Relaxed surfaces of Cr3Mo2O12 (Pbcn)

Miller indices refer to the conventional cell with roughly a = 12.6 Å, b = 9.1 Å, c = 9.2 Å. A slab's termination, or an adsorbate's site, needn't be the most stable one. Unless it was free, the lattice is the bulk crystal's, which may come from another functional.

A (100) slab (12 Cr, 8 Mo and 48 O atoms), relaxed in r2SCAN:
68
Lattice="9.0658 0 0 0 9.0696 0 0 0 27.2075" pbc="T T F"
O 3.07 0.237 7.258
O 5.988 4.765 7.256
O 3.296 2.909 8.248
O 5.778 7.439 8.241
Mo 3.687 1.167 8.523
Mo 5.381 5.7 8.522
O 5.48 0.998 8.613
O 3.588 5.537 8.622
Cr 2.297 4.257 9.104
Cr 6.771 8.791 9.101
O 0.821 3.009 9.229
O 8.247 7.545 9.232
O 8.029 1.122 9.461
O 1.036 5.656 9.461
O 2.975 0.636 10.068
O 6.097 5.17 10.065
Cr 8.898 2.237 10.293
Cr 0.171 6.772 10.295
O 2.868 3.987 10.856
O 6.195 8.522 10.852
O 7.918 3.317 11.036
O 1.152 7.851 11.036
O 0.75 1.491 11.441
O 8.319 6.026 11.444
Cr 2.191 0.228 11.773
Cr 6.878 4.763 11.771
O 5.406 3.525 12.152
O 3.661 8.059 12.156
Mo 3.657 3.388 12.331
Mo 5.409 7.922 12.33
O 3.246 1.691 12.568
O 5.821 6.225 12.566
O 7.641 4.359 13.523
O 1.427 8.893 13.524
O 3.108 4.359 13.685
O 5.96 8.893 13.683
O 7.779 1.691 14.64
O 1.288 6.225 14.642
Mo 8.19 3.388 14.877
Mo 0.876 7.922 14.878
O 0.873 3.525 15.055
O 8.193 8.059 15.052
Cr 6.724 0.228 15.435
Cr 2.345 4.763 15.436
O 5.283 1.491 15.767
O 3.786 6.026 15.764
O 3.385 3.317 16.172
O 5.685 7.851 16.172
O 7.4 3.987 16.351
O 1.662 8.522 16.355
Cr 4.365 2.237 16.914
Cr 4.704 6.772 16.912
O 7.508 0.636 17.14
O 1.564 5.17 17.142
O 3.496 1.122 17.746
O 5.569 5.656 17.747
O 5.354 3.009 17.979
O 3.715 7.545 17.975
Cr 6.83 4.257 18.104
Cr 2.238 8.791 18.106
O 0.947 0.998 18.594
O 8.121 5.537 18.586
Mo 8.22 1.167 18.685
Mo 0.848 5.7 18.685
O 7.829 2.909 18.96
O 1.245 7.439 18.966
O 7.603 0.237 19.949
O 1.455 4.765 19.951

A (100) slab (12 Cr, 8 Mo and 48 O atoms), relaxed in r2SCAN with the first 26 atoms held:
68
Lattice="9.0658 0 0 0 9.0696 0 0 0 26.2971" pbc="T T F"
O 2.938 3.873 10.817
O 6.128 8.407 10.817
O 7.981 3.422 11.189
O 1.084 7.957 11.189
O 0.79 1.588 11.643
O 8.276 6.123 11.643
Cr 2.198 0.28 11.924
Cr 6.867 4.814 11.924
O 5.425 3.552 12.231
O 3.641 8.087 12.231
Mo 3.669 3.396 12.346
Mo 5.397 7.931 12.346
O 3.309 1.697 12.667
O 5.756 6.232 12.667
O 3.043 4.425 13.63
O 6.023 8.96 13.63
O 7.576 4.425 13.682
O 1.49 8.96 13.682
O 7.842 1.697 14.645
O 1.224 6.232 14.645
Mo 8.202 3.396 14.966
Mo 0.864 7.931 14.966
O 0.892 3.552 15.081
O 8.174 8.087 15.081
Cr 6.731 0.28 15.388
Cr 2.334 4.814 15.388
O 3.122 0.255 7.417
O 5.943 4.789 7.417
O 7.555 0.076 7.45
O 1.511 4.611 7.451
O 3.312 2.948 8.361
O 5.754 7.482 8.36
Mo 3.711 1.202 8.675
Mo 5.355 5.737 8.675
O 5.51 1.004 8.811
Cr 2.146 4.323 8.825
O 3.555 5.539 8.812
Cr 6.919 8.858 8.825
O 0.826 2.971 9.36
O 8.24 7.506 9.36
O 7.984 1.098 9.799
O 1.082 5.633 9.799
O 2.935 0.676 10.175
O 6.131 5.211 10.175
Cr 8.908 2.272 10.486
Cr 0.158 6.807 10.486
O 5.348 1.587 15.713
O 3.72 6.117 15.715
O 3.393 3.445 16.23
O 5.67 7.985 16.234
O 7.526 3.924 16.523
O 1.54 8.46 16.523
Cr 4.384 2.295 16.873
Cr 4.681 6.83 16.875
O 7.566 0.649 17.186
O 1.502 5.184 17.187
O 3.506 1.108 17.711
O 5.563 5.647 17.717
O 5.358 2.981 18.108
Cr 6.673 4.266 18.141
O 3.704 7.513 18.112
Cr 2.393 8.799 18.141
Mo 8.33 1.311 18.603
Mo 0.738 5.848 18.603
O 0.979 1.026 18.792
O 8.09 5.557 18.793
O 7.853 2.931 19.085
O 1.209 7.469 19.084
